Relaxed structures from a DFT study of Ta on Hf's site in a stack of monoclinic HfO2(001) between TaC(001) electrodes

They can include metastable forms and reference structures, such as a clean host or a free molecule. Learned potentials proposed many of the starting structures, and made any amorphous part.

A periodic cell (C65Hf59O120Ta66), relaxed in r2SCAN:
310
Lattice="11.465 0 0 0.1213 11.555 0 0.0955 0.932 28.1631" pbc="T T T"
Ta 11.354 0.484 0.03
C 10.871 2.718 0.006
C 1.206 5.371 -0.003
Ta 3.362 5.728 0.038
Ta 5.151 8.564 0.036
Ta 9.769 9.384 0.009
C 9.146 0.063 0.059
Ta 4.229 1.337 0.067
Ta 8.77 2.335 0.082
Ta 1.593 3.155 0.076
Ta 6.071 3.948 0.08
Ta 7.937 6.66 0.063
Ta 0.846 7.583 0.06
C 4.853 10.703 0.08
Ta 7.099 11.213 0.089
Ta 10.494 4.985 0.199
Ta 5.607 6.239 2.132
C 11.335 0.489 2.214
Ta 2.062 0.914 2.199
C 4.282 1.361 2.213
Ta 6.522 1.835 2.185
C 8.707 2.271 2.244
Ta 10.882 2.673 2.236
C 1.642 3.146 2.222
Ta 3.869 3.584 2.231
C 6.058 4.036 2.241
C 10.486 4.941 2.246
C 3.443 5.811 2.208
C 7.851 6.714 2.217
Ta 10.081 7.207 2.25
C 0.825 7.595 2.228
Ta 3.018 8.04 2.2
C 5.248 8.482 2.204
Ta 7.476 8.925 2.203
C 9.667 9.382 2.207
Ta 0.41 9.841 2.222
C 2.621 10.257 2.201
Ta 4.821 10.699 2.248
C 7.047 11.151 2.224
Ta 9.281 11.569 2.243
Ta 8.224 4.507 2.26
Ta 1.288 5.381 2.256
Ta 11.349 0.508 4.438
C 2.075 0.93 4.42
Ta 4.286 1.361 4.42
C 6.488 1.817 4.436
Ta 8.702 2.279 4.45
Ta 1.617 3.154 4.426
C 3.854 3.588 4.431
Ta 6.076 4.043 4.437
C 8.28 4.482 4.44
Ta 3.461 5.818 4.428
C 5.643 6.251 4.443
Ta 7.83 6.677 4.449
C 3.025 8.028 4.412
C 0.414 9.823 4.42
Ta 2.613 10.249 4.437
C 4.815 10.7 4.436
Ta 7.022 11.173 4.435
C 9.247 11.612 4.433
C 10.911 2.713 4.481
Ta 10.48 4.938 4.453
C 1.223 5.37 4.46
C 10.066 7.158 4.479
Ta 0.829 7.586 4.468
Ta 5.216 8.464 4.455
C 7.449 8.918 4.462
Ta 9.684 9.37 4.472
Ta 2.105 1.024 6.626
C 4.283 1.358 6.631
C 8.699 2.272 6.645
Ta 3.81 3.619 6.627
Ta 8.279 4.507 6.63
Ta 3.026 7.951 6.612
Ta 7.47 8.909 6.602
Ta 0.347 9.832 6.604
C 2.614 10.255 6.635
Ta 4.903 10.666 6.617
C 7.044 11.141 6.63
Ta 9.208 11.581 6.62
C 11.347 0.504 6.663
Ta 6.459 1.797 6.673
C 1.646 3.161 6.675
C 6.048 4.024 6.652
C 10.473 4.954 6.706
Ta 1.236 5.319 6.674
C 3.433 5.801 6.673
Ta 5.645 6.264 6.736
C 7.837 6.691 6.693
Ta 10.013 7.181 6.699
C 0.793 7.593 6.678
C 5.229 8.464 6.677
C 9.648 9.393 6.682
Ta 10.93 2.728 6.759
Ta 2.605 10.217 8.675
Ta 11.434 0.543 8.81
Ta 4.233 1.255 8.801
Ta 8.708 2.258 8.79
C 3.824 3.558 8.84
Ta 5.977 3.904 8.809
C 8.245 4.415 8.834
Ta 0.862 7.601 8.815
C 3.007 8.025 8.841
Ta 5.088 8.508 8.818
Ta 9.842 9.653 8.825
C 0.471 9.866 8.849
Ta 7.03 11.279 8.788
C 9.299 11.684 8.825
C 2.134 0.929 8.857
C 6.464 1.803 8.922
Ta 1.68 3.191 8.886
Ta 10.511 4.925 8.887
Ta 3.412 5.816 8.889
Ta 7.753 6.414 8.884
C 4.822 10.658 8.891
C 1.203 5.383 8.973
C 5.617 6.19 9.039
C 9.914 7.143 9.005
C 10.882 2.711 9.148
C 9.029 7.92 9.848
Ta 7.832 9.29 10.805
O 4.403 1.374 10.92
O 11.558 7.694 10.918
O 5.912 8.504 10.862
O 8.39 2.327 10.974
O 3.634 5.566 11.023
O 7.078 11.181 10.961
O 0.997 11.689 10.959
Hf 6.416 1.735 11.137
O 1.745 2.933 11.114
O 7.72 6.096 11.123
O 9.693 10.139 11.114
O 5.947 3.841 11.165
O 10.336 4.948 11.289
Hf 5.732 5.846 11.257
Hf 10.17 2.96 11.387
O 3.089 8.475 11.366
Hf 2.574 1.036 11.664
Hf 9.578 6.819 11.712
Hf 1.474 7.885 12.209
Hf 11.101 10.947 12.154
Hf 2.644 4.342 12.263
Hf 4.644 9.108 12.359
O 10.432 1.277 12.516
O 8.36 8.387 12.524
O 3.626 10.865 12.573
O 1.636 6.003 12.77
O 5.5 7.152 13.111
O 3.279 2.479 13.2
O 0.868 9.567 13.22
O 1.53 0.602 13.521
O 6.052 1.544 13.522
O 9.19 3.18 13.474
O 10.984 7.296 13.534
O 6.325 9.754 13.54
O 4.214 4.85 13.613
O 8.381 6.178 13.802
O 1.125 3.884 13.855
O 3.434 8.547 13.998
O 10.282 10.852 14.069
Hf 7.326 7.951 14.194
Hf 9.565 1.319 14.393
Hf 4.96 3.112 14.38
Hf 2.568 10.504 14.382
Hf 0.464 5.742 14.511
Hf 1.735 2.211 14.795
Hf 8.541 4.505 14.826
Hf 4.178 6.698 14.79
Hf 6.306 11.371 14.752
Hf 10.893 9.053 14.862
O 6.584 4.079 15.137
O 8.912 8.68 15.234
O 4.337 11.158 15.179
O 11.217 1.845 15.252
O 2.134 6.406 15.292
O 8.205 11.806 15.534
O 10.493 4.786 15.707
O 6.027 7.078 15.736
O 3.624 2.51 15.783
O 1.356 9.421 15.797
O 8.926 2.631 16.077
O 11.32 7.231 16.147
O 6.65 9.672 16.131
O 2.119 11.893 16.079
O 4.372 5.037 16.226
O 5.832 1.083 16.463
O 1.349 3.307 16.615
O 3.731 7.856 16.592
O 8.234 5.526 16.676
O 10.545 10.102 16.665
Hf 3.867 0.604 17.032
Hf 10.798 2.936 17.036
Hf 8.527 9.802 17.006
Hf 6.229 5.24 17.083
Hf 1.742 7.562 17.061
Hf 7.586 1.626 17.346
Hf 5.422 8.561 17.419
Hf 0.827 10.843 17.433
Hf 3.077 3.975 17.473
Hf 9.966 6.256 17.455
O 11.228 1.089 17.78
O 6.698 3.426 17.843
O 8.988 8.013 17.832
O 4.479 10.365 17.816
O 2.169 5.78 17.907
O 8.601 11.504 18.271
O 3.921 2.243 18.375
O 10.863 4.569 18.386
O 6.291 6.857 18.427
O 1.75 9.169 18.425
O 2.507 11.725 18.642
O 9.307 2.508 18.659
O 7.094 9.419 18.701
O 4.783 4.778 18.826
O 0.176 7.127 18.766
O 6.524 1.28 19.184
O 2.001 3.649 19.276
O 8.926 5.939 19.337
O 4.343 8.232 19.251
O 11.292 10.561 19.294
Hf 10.157 0.777 19.597
Hf 3.39 10.033 19.645
Hf 5.66 3.081 19.692
Hf 1.098 5.454 19.697
Hf 7.963 7.74 19.697
Hf 2.415 1.795 20
Hf 9.384 4.112 20.044
Hf 7.129 11.053 20.04
Hf 4.839 6.47 20.127
Hf 0.21 8.749 20.129
O 0.405 1.521 20.39
O 9.671 8.537 20.407
O 5.13 10.737 20.441
O 7.397 3.697 20.548
O 2.845 6.086 20.54
O 4.296 2.101 20.946
O 8.999 11.301 20.909
O 11.258 4.398 21.001
O 6.723 6.687 21.087
O 2.115 9.037 21.076
O 2.818 11.5 21.211
O 9.61 2.216 21.255
O 7.374 9.197 21.305
O 0.592 6.842 21.401
O 5.188 4.5 21.542
O 4.433 7.609 21.848
O 2.036 2.806 21.855
O 6.753 12.198 21.886
O 9.054 4.954 21.986
O 11.277 9.733 22.007
Hf 4.738 11.822 22.21
Hf 11.487 2.495 22.27
Hf 2.485 7.192 22.334
Hf 9.224 9.503 22.293
Hf 7.1 4.765 22.386
Hf 8.329 1.451 22.64
Hf 3.698 3.487 22.631
Hf 10.818 5.732 22.731
Hf 1.57 10.544 22.686
O 9.652 7.477 22.813
Hf 6.166 8.165 22.78
O 0.614 12.298 23.103
O 3.146 5.434 23.152
O 5.314 10.101 23.192
O 4.556 1.876 23.531
O 7.26 3.055 23.497
O 9.171 11.303 23.476
O 0.237 4.052 23.587
O 6.954 6.357 23.718
O 2.439 8.845 23.74
O 3.252 11.429 23.703
O 9.953 2.161 23.865
O 7.858 9.015 23.907
O 1.047 6.67 24.063
O 4.975 7.93 24.425
O 2.79 3.337 24.529
O 9.832 5.403 24.631
O 0.604 10.352 24.612
Hf 8.812 7.134 24.664
Hf 4.069 9.78 24.808
Hf 10.707 11.811 24.826
Hf 2.263 5.239 25.034
Hf 3.241 1.459 25.182
Hf 0.705 8.447 25.169
O 10.318 8.182 25.289
Hf 10.622 3.555 25.436
Hf 6.763 2.722 25.906
Hf 5.671 6.692 25.892
Hf 7.608 10.157 25.878
O 7.23 12.163 25.922
O 11.379 1.661 25.993
O 6.177 4.763 25.987
O 3.589 6.363 25.995
O 4.756 2.137 26.127
O 8.748 3.163 26.115
O 0.931 4.346 26.138
O 7.554 7.752 26.113
O 5.581 9.794 26.093
O 9.612 10.641 26.064
O 3.104 11.175 26.081
C 2.194 1.873 27.997
C 6.623 2.732 28.117
C 5.711 7.139 28.068
C 3.15 8.96 28.063
C 7.58 9.908 28.095
C 0.524 10.76 28.089
C 3.92 4.489 28.156
C 8.397 5.442 28.152
C 10.167 8.095 28.158
Ta 2.706 11.195 28.151

A periodic cell (C65Hf60O120Ta65), relaxed in r2SCAN:
310
Lattice="11.465 0 0 0.1213 11.555 0 0.0955 0.932 28.1631" pbc="T T T"
C 3.825 3.548 0.031
C 8.3 4.499 0.027
C 1.201 5.362 0.025
Ta 3.36 5.723 0.049
C 10.065 7.153 0.024
Ta 5.156 8.549 0.049
Ta 9.753 9.377 0.03
C 9.137 0.057 0.098
Ta 11.352 0.472 0.053
Ta 4.215 1.329 0.087
Ta 8.777 2.327 0.106
C 10.868 2.714 0.051
Ta 1.579 3.15 0.102
Ta 6.064 3.939 0.099
Ta 7.936 6.658 0.075
Ta 0.842 7.579 0.093
C 4.845 10.697 0.109
Ta 7.094 11.209 0.117
Ta 10.491 4.978 0.231
C 11.33 0.479 2.245
Ta 2.064 0.892 2.246
C 4.278 1.352 2.24
Ta 6.51 1.831 2.229
C 3.44 5.803 2.229
Ta 5.598 6.234 2.16
C 7.844 6.705 2.237
Ta 3.022 8.044 2.225
C 5.245 8.476 2.226
Ta 7.462 8.903 2.245
C 9.66 9.375 2.242
C 2.615 10.25 2.221
C 8.701 2.262 2.276
Ta 10.885 2.656 2.279
C 1.64 3.136 2.25
Ta 3.868 3.573 2.264
C 6.051 4.031 2.27
Ta 8.208 4.506 2.295
C 10.482 4.934 2.276
Ta 1.29 5.384 2.292
Ta 10.075 7.208 2.274
C 0.821 7.59 2.252
Ta 0.409 9.832 2.265
Ta 4.814 10.686 2.282
C 7.041 11.141 2.254
Ta 9.271 11.554 2.287
Ta 11.324 0.489 4.479
C 2.067 0.919 4.46
Ta 4.289 1.348 4.465
C 6.482 1.807 4.468
Ta 8.687 2.266 4.495
C 10.901 2.702 4.508
Ta 1.612 3.147 4.466
C 3.852 3.583 4.462
Ta 6.071 4.035 4.486
C 8.273 4.481 4.475
Ta 10.469 4.943 4.485
C 1.221 5.364 4.483
Ta 3.458 5.819 4.48
C 5.642 6.246 4.456
Ta 7.836 6.686 4.483
C 10.065 7.15 4.513
Ta 0.817 7.579 4.493
C 3.018 8.02 4.458
Ta 5.209 8.463 4.495
C 7.443 8.915 4.497
Ta 9.674 9.355 4.513
C 0.404 9.81 4.461
Ta 2.612 10.23 4.48
C 4.811 10.689 4.49
Ta 7.017 11.156 4.474
C 9.236 11.599 4.487
C 11.33 0.487 6.707
Ta 2.101 0.978 6.668
C 4.281 1.348 6.679
Ta 6.446 1.795 6.684
C 8.688 2.264 6.7
C 1.641 3.14 6.693
Ta 3.796 3.587 6.655
C 6.057 4.022 6.707
Ta 8.301 4.5 6.658
C 10.473 4.936 6.729
Ta 1.204 5.304 6.679
C 3.427 5.793 6.691
Ta 5.674 6.259 6.743
C 7.847 6.691 6.708
C 0.786 7.583 6.698
Ta 3.006 7.983 6.686
C 5.216 8.452 6.683
Ta 7.447 8.922 6.658
C 9.648 9.378 6.747
Ta 0.355 9.837 6.654
C 2.597 10.239 6.692
Ta 4.864 10.649 6.715
C 7.023 11.14 6.71
Ta 9.198 11.564 6.678
Ta 10.943 2.713 6.769
Ta 10.008 7.179 6.781
Ta 4.238 1.396 8.848
Ta 8.71 2.262 8.848
Ta 5.011 8.343 8.832
Ta 11.362 0.557 8.873
C 2.153 0.927 8.885
Ta 1.641 3.178 8.906
C 3.843 3.563 8.911
Ta 6.027 3.978 8.896
C 8.254 4.476 8.869
Ta 10.499 4.938 8.926
Ta 3.393 5.733 8.855
Ta 7.859 6.499 8.928
Ta 0.788 7.541 8.893
Ta 9.848 9.515 8.935
C 0.405 9.858 8.87
Ta 2.535 10.215 8.863
C 9.261 11.626 8.936
C 6.487 1.809 8.968
C 1.204 5.358 8.965
C 5.638 6.221 9.005
C 2.942 7.956 8.954
C 4.827 10.591 8.961
Ta 7.043 11.301 8.96
C 10.874 2.736 9.144
C 9.967 7.225 9.127
O 0.713 0.496 10.855
O 4.435 1.346 10.941
O 2.652 9.863 10.942
O 8.388 2.403 10.981
O 7.787 6.5 10.955
O 0.586 7.716 10.959
O 5.009 8.309 10.987
C 6.835 11.168 10.993
O 1.738 3.041 11.053
O 5.959 4.064 11.123
O 3.547 5.958 11.074
O 10.015 9.909 11.125
Hf 4.881 10.308 11.181
O 10.328 5.052 11.268
Hf 5.793 6.104 11.278
Hf 9.89 7.058 11.507
Hf 6.498 1.707 11.564
Hf 10.139 3.007 11.557
Hf 2.497 7.843 11.577
Hf 2.536 1.167 11.67
Hf 11.44 10.91 12.188
Hf 2.526 4.48 12.278
Hf 8.28 10.339 12.266
O 10.472 1.243 12.513
O 8.518 8.328 12.469
O 1.674 6.226 12.728
O 3.86 11.177 12.708
O 7.766 0.651 13.187
O 3.093 2.573 13.182
O 5.726 6.914 13.197
O 0.929 9.505 13.274
O 1.483 0.485 13.403
O 9.217 3.195 13.437
O 5.686 1.788 13.547
O 10.822 7.27 13.472
O 3.367 8.405 13.53
O 4.065 4.942 13.567
O 6.746 9.779 13.577
O 1.022 3.959 13.737
O 8.376 6.069 13.769
O 10.044 10.681 13.761
Hf 7.405 7.787 14.115
Hf 2.718 10.351 14.21
Hf 9.424 1.247 14.31
Hf 0.475 5.856 14.392
Hf 4.837 3.326 14.479
Hf 1.653 2.179 14.746
Hf 4.191 6.817 14.662
Hf 6.398 11.46 14.717
Hf 10.944 8.985 14.767
Hf 8.565 4.493 14.851
O 6.584 4.126 15.141
O 11.178 1.802 15.183
O 8.931 8.618 15.246
O 4.421 11.012 15.204
O 2.17 6.409 15.261
O 10.509 4.823 15.677
O 8.265 11.744 15.723
O 3.535 2.486 15.769
O 6.031 7.128 15.755
O 1.415 9.391 15.774
O 8.898 2.611 16.027
O 2.141 11.886 15.975
O 11.356 7.258 16.086
O 4.385 4.962 16.152
O 6.659 9.774 16.185
O 5.845 1.136 16.416
O 3.75 7.99 16.418
O 1.316 3.325 16.526
O 10.576 10.193 16.492
O 8.242 5.543 16.671
Hf 3.883 0.573 16.941
Hf 8.563 9.815 16.941
Hf 10.79 2.917 16.957
Hf 6.233 5.249 17.048
Hf 1.796 7.579 16.977
Hf 0.854 10.836 17.334
Hf 7.603 1.598 17.36
Hf 3.052 3.954 17.422
Hf 9.998 6.261 17.409
Hf 5.464 8.59 17.362
O 11.258 1.099 17.753
O 6.72 3.434 17.837
O 9.054 8.029 17.84
O 4.505 10.38 17.835
O 2.211 5.791 17.882
O 3.931 2.243 18.34
O 10.867 4.555 18.349
O 8.618 11.481 18.332
O 6.302 6.864 18.412
O 1.754 9.172 18.392
O 9.312 2.49 18.627
O 2.513 11.723 18.588
O 0.185 7.115 18.738
O 7.108 9.395 18.706
O 4.783 4.786 18.792
O 6.511 1.259 19.172
O 1.974 3.623 19.218
O 4.302 8.201 19.175
O 11.266 10.529 19.207
O 8.936 5.923 19.306
Hf 10.177 0.754 19.554
Hf 5.662 3.077 19.643
Hf 1.109 5.448 19.646
Hf 3.399 10.027 19.591
Hf 7.991 7.729 19.659
Hf 2.431 1.78 19.947
Hf 9.398 4.101 20
Hf 7.153 11.032 20.018
Hf 4.846 6.477 20.075
Hf 0.22 8.751 20.073
O 0.428 1.473 20.39
O 9.687 8.522 20.42
O 5.146 10.695 20.446
O 7.408 3.672 20.541
O 2.856 6.063 20.529
O 4.301 2.085 20.923
O 9.013 11.31 20.936
O 11.265 4.388 20.973
O 6.725 6.68 21.074
O 2.112 9.022 21.054
O 9.633 2.215 21.237
O 2.826 11.488 21.184
O 7.395 9.185 21.316
O 0.6 6.828 21.384
O 5.195 4.484 21.524
O 2.047 2.819 21.813
O 4.441 7.619 21.819
O 6.759 12.196 21.877
O 9.06 4.969 21.956
O 11.287 9.767 21.969
Hf 11.511 2.48 22.234
Hf 4.752 11.804 22.171
Hf 2.494 7.182 22.296
Hf 9.242 9.503 22.277
Hf 7.108 4.752 22.351
Hf 8.341 1.437 22.603
Hf 3.708 3.48 22.597
Hf 10.824 5.722 22.692
Hf 1.58 10.535 22.656
O 9.69 7.489 22.834
Hf 6.177 8.145 22.75
O 3.156 5.423 23.148
O 0.652 12.306 23.132
O 5.342 10.092 23.201
O 4.573 1.871 23.516
O 7.276 3.049 23.502
O 9.161 11.303 23.501
O 0.244 4.049 23.569
O 6.959 6.348 23.715
O 2.447 8.844 23.728
O 3.276 11.412 23.686
O 9.97 2.152 23.857
O 7.873 9.007 23.928
O 1.054 6.663 24.06
O 4.974 7.912 24.419
O 2.781 3.312 24.513
O 9.821 5.379 24.619
O 0.579 10.32 24.592
Hf 8.82 7.121 24.654
Hf 4.085 9.768 24.784
Hf 10.713 11.808 24.814
Hf 2.254 5.217 25.012
Hf 3.279 1.45 25.133
Hf 0.708 8.427 25.167
O 10.332 8.129 25.349
Hf 10.615 3.548 25.393
Hf 6.77 2.721 25.896
Hf 5.673 6.685 25.884
Hf 7.614 10.156 25.855
O 7.224 12.153 25.949
O 11.332 1.647 26.036
O 6.18 4.755 26.01
O 3.584 6.327 26.01
O 4.758 2.143 26.148
O 8.749 3.158 26.14
O 0.917 4.332 26.14
O 7.564 7.719 26.132
O 5.586 9.768 26.11
O 9.613 10.638 26.094
O 3.115 11.182 26.083
C 2.183 1.864 28.043
C 6.622 2.724 28.14
C 5.703 7.133 28.083
C 3.146 8.957 28.09
C 7.579 9.902 28.111
C 0.519 10.754 28.124
Ta 2.71 11.185 28.156
